Computed properties of Y2NS (P63/mmc)

Y2NS was derived from Sc2NS (P63/mmc; itself a constructed crystal) by replacing Sc by Y.

The geometry is from r2SCAN (our DFT code, 500 eV cutoff) under symmetry constraints. Values from PBEsol (our DFT code), the machine-learned potential PET-OMat-S and LDA (VASP) follow a separate relaxation.

Computing times, on virtual CPUs of a shared AMD EPYC server
Method | k-points | One run
r2SCAN (our DFT code) | 14×14×4 | 67 s on 1 CPU
PBEsol (our DFT code) | 14×14×4 | 38 s on 1 CPU
LDA (VASP) | 14×14×4 | not given
LAK (VASP) | 14×14×4 | not given
r2SCAN-L (VASP) | 14×14×4 | not given
HSE06 (our DFT code) | 11×11×3 | 44 s on 6 CPUs
PET-OMat-S | n/a | under 1 s on 1 CPU
One run is the wall time to compute the 8-atom cell from scratch, at fixed geometry with those k-points, plus any analysis of its bands, orbitals and charges, which differs between methods.

The formation energy's elemental references include the S8 molecule. The resistivity is only the part that phonons cause in a perfect, ordered crystal, by the Boltzmann equation with harmonic phonons and no thermal expansion. In tests, half of 74 compounds measured 1.1 to 2 times r2SCAN's value, or 1.2 to 2.1 times PBEsol's, in part from their defects. A quarter measured more, carbides often several times as much, and a few about a third less than was computed. The mean over directions is the inverse of the mean conductivity, and is near a polycrystal's value. The density of states is a broadened average over interpolated bands, and can be 20% or more from the value at the Fermi level itself.

The crystal is hexagonal, P63/mmc (No. 194), with a = 3.608 Å, c = 12.672 Å. Its sites are N 2a (0, 0, 0); S 2c (1/3, 2/3, 1/4); Y 4f (2/3, 1/3, 0.1027).

Property | r2SCAN | PBEsol | PET-OMat-S | LDA
Formation energy (eV/atom) | −2.114 | −1.990 | −1.895 | −2.181
Volume per atom (Å³) | 17.86 | 17.32 | 17.92 | 16.95
Resistivity from phonons at 300 K (mean over directions), in μΩ cm | 39.9 | 26.3 | n/a | n/a
Bulk modulus (GPa) | n/a | 129 | 114 | n/a
Density of states at E_F (states/eV per atom) | 0.35 | 0.35 | n/a | 0.34
Shear modulus (GPa) | n/a | 87 | 74 | n/a

It has no band gap in r2SCAN, and the states at the Fermi level are mainly Y d. It has none in HSE06 either.

At 0 K, r2SCAN finds no imaginary vibration in a supercell of 256 atoms.